Relaxed point defects in Mn5Co6Ga (Cmmm)

Each is one defect in a periodic cell, named by the atoms that it adds and removes. Nearby atoms may have rearranged, and its site needn't be the most stable one. Unless it was free, the lattice is the bulk crystal's, which may come from another functional.

One interstitial H atom (Co24Ga4HMn20, net moment 81.2 μB), relaxed in r2SCAN with the lattice free:
49
Lattice="6.0186 6.0317 0 8.0266 -0.0018 5.7027 8.0266 -0.0018 -5.7027" pbc="T T T"
Co 10.035 3.988 -4.302
Mn 6.09 1.973 -2.859
Mn 10.041 1.978 -2.859
Mn 12.043 4.036 -2.859
Mn 16.054 4.039 -2.859
Ga 10.033 5.987 -2.859
Ga 14.051 6.02 -2.859
Co 14.051 0.005 -1.388
Co 4.011 2.004 -1.369
Co 8.037 2.023 -1.419
Co 12.043 2.024 -1.419
Co 16.054 2.023 -1.418
Co 6.025 4.001 -1.418
Co 10.035 3.988 -1.416
Co 14.05 3.996 -1.421
Co 8.033 6.025 -1.389
Co 12.04 6.028 -1.391
Co 16.054 6.023 -1.391
Mn 6.032 2.013 -0.003
Mn 10.031 2.005 -0.012
Mn 14.058 2.011 -0.013
Mn 4.015 4.019 -0.002
Mn 8.029 4.013 -0.007
Mn 12.042 4.017 -0.014
Mn 16.056 4.011 -0.009
Mn 6.023 6.027 -0.007
Mn 10.035 6.017 0.001
Mn 14.05 6.025 -0.008
Mn 18.062 6.015 -0.016
Co 6.024 0.007 1.372
Co 4.017 2.026 1.404
Co 8.028 2.025 1.403
Co 12.037 2.002 1.354
Co 16.064 2.021 1.403
Co 6.023 3.998 1.406
Co 10.035 3.993 1.405
Co 14.052 3.999 1.402
Co 8.028 6.025 1.376
Co 16.06 6.023 1.374
Co 20.066 6.026 1.375
Ga 4.01 0.001 2.844
Mn 6.022 1.988 2.844
Mn 10.006 1.98 2.844
H 12.402 2.441 2.844
Mn 16.06 4.038 2.844
Mn 12.028 4.125 2.844
Ga 14.055 6.028 2.844
Co 10.035 3.993 4.283
Mn 10.031 2.005 5.7

One Co vacancy (Co35Ga6Mn30, net moment 124.6 μB), relaxed in r2SCAN:
71
Lattice="-6.0087 -6.018 5.6897 -6.0087 6.018 5.6897 -6.0087 6.018 -5.6897" pbc="T T T"
Mn -6.009 6.018 -5.683
Mn -8.014 4.039 -2.846
Ga -6.009 6.018 -2.846
Mn -8.014 7.997 -2.846
Co -8.018 2.016 -1.427
Co -4 2.016 -1.427
Co -10.018 3.997 -1.413
Co -6.009 3.999 -1.409
Co -8.012 6.018 -1.385
Co -10.018 8.039 -1.413
Mn -8.015 0 0.001
Mn -4.002 0 0.001
Mn -10.018 2.016 0.002
Mn -6.009 2.015 -0.002
Mn -8.013 4.014 -0.004
Mn -10.037 6.018 -0.015
Mn -6.009 6.018 0.001
Mn -8.013 8.022 -0.004
Mn -10.018 10.019 0.002
Co -10.017 0 1.378
Co -6.009 0 1.376
Co -2 0 1.378
Co -12.017 2.035 1.413
Co -8.011 2.029 1.405
Co -4.007 2.029 1.405
Co -9.979 3.996 1.438
Co -6.009 3.999 1.406
Co -8.023 6.018 1.39
Co -9.979 8.04 1.438
Co -12.017 10.001 1.413
Mn -10.012 -1.979 2.843
Mn -6.009 -1.989 2.836
Ga -8.019 0 2.829
Ga -3.999 0 2.829
Mn -10.012 1.979 2.843
Mn -6.009 1.989 2.836
Ga -6.009 6.018 2.849
Mn -12.017 4.008 2.853
Mn -7.991 4.033 2.854
Mn -4.027 4.033 2.854
Ga -14.025 6.018 2.851
Ga -10.01 6.018 2.851
Mn -12.017 8.028 2.853
Mn -7.991 8.003 2.854
Co -6.009 -3.99 4.285
Co -8.008 -2.021 4.277
Co -10.014 0 4.304
Co -6.009 0 4.261
Co -12.017 2.019 4.28
Co -8.008 2.021 4.277
Co -14.026 4.002 4.263
Co -10.008 4.002 4.263
Co -6.009 3.99 4.285
Co -16.027 6.018 4.309
Co -12.017 6.018 4.31
Co -8.008 6.018 4.309
Mn -8.009 -4.001 5.692
Mn -10.013 -2.004 5.686
Mn -6.009 -1.975 5.69
Mn -7.989 0 5.675
Mn -10.013 2.004 5.686
Mn -6.009 1.975 5.69
Mn -12.017 4.003 5.688
Mn -8.009 4.001 5.692
Co -8.047 -2.022 7.128
Co -10.003 0 7.08
Co -12.017 2.019 7.095
Co -8.047 2.022 7.128
Co -14.019 3.989 7.095
Co -10.016 3.989 7.095
Mn -10.035 1.985 8.544
